Relaxed point defects in HgCN5H2 (P21/c)

Each is one defect in a periodic cell, named by the atoms that it adds and removes. Nearby atoms may have rearranged, and its site needn't be the most stable one. Unless it was free, the lattice is the bulk crystal's, which may come from another functional.

H in place of one Hg atom (C12H25Hg11N60, charge -1), relaxed in r2SCAN+rVV10:
108
Lattice="-6.7696 0 6.3253 -8.4486 0 -6.5232 0 -13.0157 0" pbc="T T T"
H -8.068 -12.468 -6.171
H -7.85 -4.617 -6.061
N -7.442 -8.757 -5.667
N -7.243 -4.75 -5.246
N -6.985 -2.379 -5.186
N -6.534 -8.044 -5.04
C -6.566 -3.619 -4.894
N -6.083 -1.549 -4.622
N -10.573 -11.222 -4.53
N -10.579 -3.55 -4.291
N -5.439 -3.56 -4.161
N -10.291 -2.234 -4.156
H -9.763 -11.174 -3.912
H -4.799 -11.234 -3.679
Hg -9.447 -5.285 -3.533
Hg -9.137 -7.797 -3.249
Hg -4.068 -7.807 -3.032
H -8.782 -1.841 -2.902
H -3.741 -1.692 -2.847
N -8.323 -10.82 -2.561
N -3.3 -10.871 -2.461
N -8.055 -9.502 -2.4
N -2.956 -9.577 -2.272
N -12.927 -4.157 -2.098
N -8.144 -1.763 -2.102
N -3.085 -1.533 -2.07
H -12.673 -0.888 -2.079
N -12.519 -11.57 -2.002
N -7.889 -4.142 -2.04
H -7.636 -0.882 -2.046
H -2.669 -0.596 -2.01
N -7.415 -11.506 -1.94
N -2.68 -3.884 -1.945
C -12.519 -2.912 -1.806
C -7.476 -2.897 -1.765
C -12.017 -9.494 -1.722
C -6.939 -9.425 -1.656
C -2.353 -2.604 -1.696
N -12.029 -4.995 -1.529
N -6.981 -4.972 -1.48
N -11.623 -10.735 -1.422
N -6.525 -10.663 -1.362
N -11.353 -8.353 -1.389
H -11.875 -7.481 -1.442
H -6.803 -7.406 -1.389
N -6.287 -8.281 -1.315
H -1.625 -7.63 -1.16
N -11.395 -2.986 -1.07
N -6.346 -2.96 -1.04
N -11.119 -4.303 -0.914
N -6.063 -4.275 -0.881
H -10.726 -8.417 -0.58
H -5.654 -8.346 -0.509
Hg -10.302 -1.256 -0.259
Hg -5.262 -1.223 -0.247
Hg -0.191 -0.863 -0.14
Hg -10.111 -11.762 0.118
Hg -4.941 -11.744 0.117
H -9.614 -4.706 0.339
H -4.556 -4.689 0.366
N -9.191 -8.725 0.669
N -4.112 -8.702 0.675
N -13.943 -10.072 0.765
N -8.924 -10.043 0.828
N -3.849 -10.02 0.856
H -13.512 -5.638 1.115
N -8.961 -4.784 1.128
H -8.455 -5.668 1.179
H -3.408 -5.646 1.228
N -3.913 -4.763 1.162
N -8.692 -2.407 1.157
N -3.64 -2.384 1.165
N -8.266 -8.036 1.266
N -3.191 -8.011 1.27
C -8.285 -3.649 1.448
C -12.823 -10.126 1.492
C -3.245 -3.624 1.483
C -7.793 -10.118 1.552
C -2.72 -10.097 1.591
H -12.696 -12.136 1.726
N -7.781 -1.571 1.708
N -2.741 -1.545 1.732
H -7.659 -12.131 1.82
H -2.536 -12.127 1.797
N -12.141 -11.284 1.795
N -12.398 -8.893 1.824
N -7.366 -8.878 1.826
N -7.136 -11.259 1.886
N -2.298 -8.847 1.852
N -7.151 -3.583 2.167
N -6.865 -2.266 2.312
N -11.933 -2.24 2.314
H -6.505 -11.2 2.697
Hg -11.017 -5.254 3.041
Hg -6.088 -5.312 3.03
Hg -5.83 -7.826 3.388
H -5.376 -1.851 3.586
N -4.962 -10.877 3.891
N -4.674 -9.56 4.043
N -9.148 -11.617 4.418
N -4.72 -1.775 4.37
C -8.57 -9.6 4.749
N -8.189 -10.859 4.98
N -8.492 -4.636 4.975
N -7.85 -8.486 5.107
N -7.994 -2.573 5.368
N -7.629 -3.868 5.563
H -7.221 -8.611 5.918

H in place of one C atom (C11H25Hg12N60, charge -3), loosely relaxed in r2SCAN+rVV10:
108
Lattice="-6.7696 0 6.3253 -8.4486 0 -6.5232 0 -13.0157 0" pbc="T T T"
N -7.527 -9.906 -5.785
N -7.031 -4.66 -5.372
N -7.333 -1.644 -5.115
H -6.181 -2.985 -4.641
N -5.847 -11.006 -4.489
N -6.993 -0.761 -4.501
H -6.414 -11.837 -4.351
N -10.206 -3.684 -4.232
Hg -8.437 -5.595 -4.102
N -9.977 -2.365 -4.073
H -9.882 -11.224 -3.956
N -5.367 -2.875 -3.93
H -5.059 -10.882 -3.849
N -5.155 -1.82 -3.394
Hg -9.799 -7.453 -2.968
N -8.445 -10.636 -2.65
N -3.568 -10.559 -2.615
H -8.559 -2.253 -2.618
N -8.102 -9.34 -2.497
H -3.848 -1.802 -2.431
N -12.774 -11.464 -2.253
N -7.597 -11.4 -2.026
N -2.674 -11.258 -1.987
C -12.228 -9.44 -1.932
N -12.42 -4.253 -1.871
N -7.829 -2.19 -1.908
N -12.886 -1.89 -1.853
N -7.557 -4.551 -1.813
N -2.881 -4.151 -1.794
H -7.389 -1.292 -1.775
H -12.326 -1.036 -1.756
H -2.526 -0.919 -1.76
N -11.841 -10.69 -1.678
C -6.991 -9.353 -1.747
N -3.076 -1.772 -1.709
C -2.38 -2.931 -1.576
Hg -10.053 -0.014 -1.561
N -11.487 -8.335 -1.526
C -7.198 -3.298 -1.494
N -6.661 -10.621 -1.438
N -6.239 -8.263 -1.424
H -6.693 -7.344 -1.379
C -12.191 -3.009 -1.426
H -12.042 -7.504 -1.323
N -6.686 -5.347 -1.153
N -11.574 -5.057 -1.183
H -10.874 -8.561 -0.714
N -6.127 -3.32 -0.673
H -5.587 -8.412 -0.644
N -5.838 -4.631 -0.48
N -11.242 -3.005 -0.492
N -10.882 -4.301 -0.377
Hg -5.326 -11.925 -0.06
Hg -5.045 -1.47 0.102
N -14.488 -8.608 0.184
H -14.37 -4.163 0.264
N -9.467 -8.964 0.448
H -13.425 -5.466 0.426
N -9.129 -10.254 0.626
H -4.28 -4.892 0.598
N -4.265 -8.903 0.657
N -13.544 -7.891 0.697
H -9.228 -4.652 0.703
N -3.959 -10.215 0.774
N -8.613 -8.162 1.025
C -13.181 -9.92 1.302
N -3.351 -8.192 1.257
C -8.013 -10.213 1.36
N -12.699 -8.673 1.408
H -3.04 -5.783 1.365
H -7.984 -5.608 1.401
N -3.588 -4.927 1.359
N -8.527 -4.754 1.445
N -3.414 -2.536 1.414
Hg -10.375 -0.172 1.368
C -2.817 -10.256 1.483
N -7.668 -8.936 1.617
C -2.926 -3.765 1.644
N -7.271 -11.304 1.729
N -8.429 -2.391 1.659
H -2.572 -12.259 1.81
H -7.781 -12.187 1.773
N -2.077 -11.369 1.776
N -2.423 -9.011 1.791
C -7.888 -3.61 1.812
N -2.5 -1.673 1.929
N -7.523 -1.54 2.157
N -6.679 -3.521 2.397
H -6.635 -11.153 2.527
Hg -11.382 -4.947 2.602
N -6.475 -2.199 2.601
Hg -6.244 -7.693 2.812
Hg -11.141 -7.493 2.909
Hg -5.43 -5.309 3.327
N -5.237 -10.712 3.697
H -4.802 -1.972 3.714
N -10.023 -9.247 3.809
N -4.913 -9.415 3.875
C -8.893 -9.184 4.532
N -8.186 -8.061 4.814
H -8.644 -7.148 4.763
N -8.647 -5.004 4.828
N -8.515 -10.426 4.865
N -7.589 -4.349 5.218
N -7.885 -3.027 5.19
Hg -6.812 -1.095 5.403
H -7.491 -8.153 5.571
Hg -6.835 -11.634 6.1

H in place of one N atom (C12H25Hg12N59, charge -2), relaxed in r2SCAN+rVV10:
108
Lattice="-6.7696 0 6.3253 -8.4486 0 -6.5232 0 -13.0157 0" pbc="T T T"
Hg -8.781 -11.698 -5.963
H -7.829 -4.675 -5.954
N -7.177 -4.767 -5.167
H -6.683 -5.657 -5.12
N -6.929 -2.393 -5.102
C -6.52 -3.635 -4.808
N -6.035 -1.558 -4.529
N -10.517 -3.565 -4.153
N -5.406 -3.566 -4.059
N -10.247 -2.248 -3.969
N -5.127 -2.25 -3.906
H -9.271 -10.797 -3.428
Hg -9.448 -5.323 -3.35
Hg -4.252 -7.878 -3.156
Hg -4.256 -5.32 -3.244
Hg -9.07 -7.829 -3.101
N -8.466 -10.876 -2.786
H -8.713 -1.873 -2.769
H -3.62 -1.838 -2.671
N -8.014 -9.586 -2.51
N -12.676 -11.605 -2.074
H -7.448 -0.934 -2.08
H -6.705 -11.415 -2.018
N -12.865 -4.103 -2.028
N -7.996 -1.782 -2.042
N -13.205 -1.732 -2.001
H -12.71 -0.838 -1.96
N -7.8 -4.153 -1.887
N -2.959 -1.752 -1.891
H -2.452 -0.867 -1.863
C -6.868 -9.555 -1.814
C -12.125 -9.548 -1.827
N -2.711 -4.131 -1.838
C -12.512 -2.859 -1.665
H -11.924 -7.543 -1.552
C -7.361 -2.909 -1.647
C -2.287 -2.887 -1.562
N -11.751 -10.793 -1.521
N -6.214 -10.663 -1.532
N -11.418 -8.424 -1.513
N -6.319 -8.331 -1.461
H -6.951 -7.534 -1.437
H -1.855 -7.489 -1.375
N -11.968 -4.931 -1.446
N -6.907 -4.979 -1.294
N -1.802 -4.97 -1.289
Hg -9.493 -11.796 -1.095
N -6.235 -2.955 -0.913
N -1.147 -2.955 -0.855
N -11.436 -2.912 -0.867
N -11.119 -4.222 -0.758
H -10.785 -8.5 -0.708
N -5.979 -4.274 -0.718
H -5.708 -8.359 -0.639
H -0.686 -8.401 -0.523
Hg -5.128 -1.146 -0.066
Hg -10.287 -1.003 -0.014
Hg -5.026 -11.594 0.139
N -14.311 -8.653 0.488
N -9.217 -8.708 0.477
H -4.506 -4.662 0.483
H -9.616 -4.641 0.46
N -14.075 -9.977 0.644
N -8.953 -10.026 0.616
N -4.192 -8.473 0.717
N -3.944 -9.796 0.859
N -13.355 -7.978 1.052
N -8.35 -8.007 1.154
H -8.441 -5.624 1.242
N -8.954 -4.743 1.239
C -12.928 -10.077 1.342
N -3.2 -7.811 1.25
H -3.354 -5.652 1.303
N -3.849 -4.757 1.268
N -8.704 -2.367 1.316
C -7.876 -10.092 1.409
N -3.598 -2.379 1.36
C -2.761 -9.917 1.511
H -12.816 -12.097 1.586
N -12.46 -8.841 1.594
C -8.276 -3.611 1.573
C -3.186 -3.628 1.627
H -7.758 -12.1 1.696
N -12.315 -11.222 1.682
H -2.758 -11.858 1.776
N -7.221 -11.238 1.765
N -7.481 -8.857 1.751
N -2.292 -8.669 1.753
N -2.14 -11.05 1.863
N -7.782 -1.537 1.855
N -2.706 -1.548 1.951
N -7.126 -3.548 2.268
H -11.559 -11.193 2.367
N -6.845 -2.233 2.425
H -6.641 -11.184 2.612
Hg -5.959 -5.286 3.074
Hg -5.923 -7.842 3.218
N -10.017 -10.921 3.665
H -5.364 -1.824 3.701
N -5.13 -10.899 3.837
N -9.79 -9.598 3.847
N -4.81 -9.589 3.976
N -9.114 -11.587 4.317
C -8.704 -9.503 4.633
N -8.264 -10.729 4.933
N -8.075 -8.344 4.986
N -7.645 -4.273 5.623
Hg -6.772 -1.158 6.309

H in place of one N atom (C12H25Hg12N59, charge -1, atomic moments summing to 0.7 μB), relaxed in r2SCAN+rVV10:
108
Lattice="-6.7696 0 6.3253 -8.4486 0 -6.5232 0 -13.0157 0" pbc="T T T"
Hg -8.812 -11.739 -5.97
H -7.827 -4.695 -6.011
N -7.544 -8.719 -5.787
N -7.314 -10.043 -5.62
H -6.688 -5.667 -5.156
N -7.181 -4.777 -5.217
N -6.914 -2.403 -5.177
C -6.516 -3.646 -4.872
N -6.015 -1.566 -4.611
N -10.528 -3.563 -4.199
N -5.401 -3.576 -4.122
N -10.254 -2.246 -4.022
Hg -9.401 -5.302 -3.446
Hg -4.287 -5.314 -3.283
H -9.464 -10.826 -3.195
Hg -4.183 -7.863 -3.195
Hg -9.085 -7.821 -3.21
H -8.7 -1.875 -2.87
H -3.615 -1.863 -2.736
N -8.684 -10.837 -2.5
N -8.133 -9.629 -2.44
N -12.901 -4.116 -2.06
N -8.027 -1.773 -2.1
N -13.188 -1.739 -2.066
H -7.47 -0.928 -2.139
N -12.589 -11.528 -1.987
N -7.796 -4.145 -1.96
H -12.688 -0.851 -2.009
N -2.726 -4.163 -1.876
N -2.969 -1.782 -1.942
H -2.46 -0.9 -1.899
H -6.858 -11.454 -1.825
C -12.05 -9.455 -1.759
C -6.945 -9.585 -1.716
C -12.51 -2.874 -1.744
C -7.37 -2.9 -1.715
C -2.303 -2.919 -1.603
N -11.358 -8.323 -1.456
H -11.861 -7.44 -1.522
N -11.996 -4.953 -1.503
N -11.677 -10.696 -1.435
N -6.321 -10.687 -1.42
N -6.431 -8.361 -1.408
H -7.036 -7.547 -1.446
H -1.815 -7.494 -1.356
N -6.903 -4.968 -1.365
N -1.823 -5.002 -1.318
N -11.395 -2.942 -0.997
N -6.248 -2.944 -0.976
N -11.099 -4.258 -0.869
N -1.168 -2.985 -0.889
N -5.983 -4.26 -0.78
H -10.722 -8.382 -0.654
H -5.724 -8.343 -0.664
H -0.665 -8.429 -0.497
Hg -9.749 -11.704 -0.417
Hg -10.22 -1.194 -0.292
Hg -5.127 -1.174 -0.141
Hg -0.053 -1.197 -0.034
Hg -4.924 -11.648 0.15
H -9.597 -4.651 0.382
H -4.516 -4.655 0.442
N -9.154 -8.661 0.559
N -8.868 -9.976 0.697
N -4.186 -8.522 0.655
N -3.91 -9.835 0.834
N -13.358 -8.044 1.103
N -8.285 -7.968 1.236
N -3.231 -7.824 1.206
H -8.435 -5.607 1.218
N -3.869 -4.751 1.235
N -8.949 -4.727 1.174
N -8.68 -2.347 1.194
H -3.378 -5.647 1.276
N -3.612 -2.374 1.319
C -12.938 -10.144 1.403
C -7.787 -10.048 1.489
C -2.748 -9.915 1.526
C -8.278 -3.589 1.497
H -12.777 -12.18 1.581
C -3.201 -3.623 1.587
N -12.321 -11.29 1.748
N -12.47 -8.908 1.654
H -7.661 -12.061 1.767
N -7.138 -11.19 1.843
N -7.406 -8.809 1.825
N -2.322 -8.653 1.755
N -7.775 -1.508 1.753
H -2.714 -11.843 1.868
N -2.106 -11.024 1.927
N -2.716 -1.544 1.902
N -7.155 -3.516 2.232
N -11.884 -2.259 2.343
N -6.867 -2.199 2.372
H -11.586 -11.256 2.456
H -6.535 -11.132 2.674
Hg -6.038 -5.253 3.021
Hg -5.824 -7.773 3.304
N -10.032 -10.908 3.686
H -5.37 -1.814 3.652
N -5.035 -10.833 3.906
N -9.783 -9.588 3.864
N -4.724 -9.519 4.029
N -9.14 -11.589 4.339
C -8.696 -9.507 4.652
N -8.279 -10.742 4.953
N -8.053 -8.361 5.011
N -7.67 -4.303 5.597
